Relaxed crystal structures

Gd5Bi3 (P63/mcm), relaxed in r2SCAN+rVV10:
{"group": "P6_3/mcm", "cell": {"a": 9.25, "c": 6.41}, "sites": [["Gd", "4d", "1/3", "2/3", 0], ["Gd", "6g", 0.2505, 0, 0.25], ["Bi", "6g", 0.6138, 0, 0.25]]}
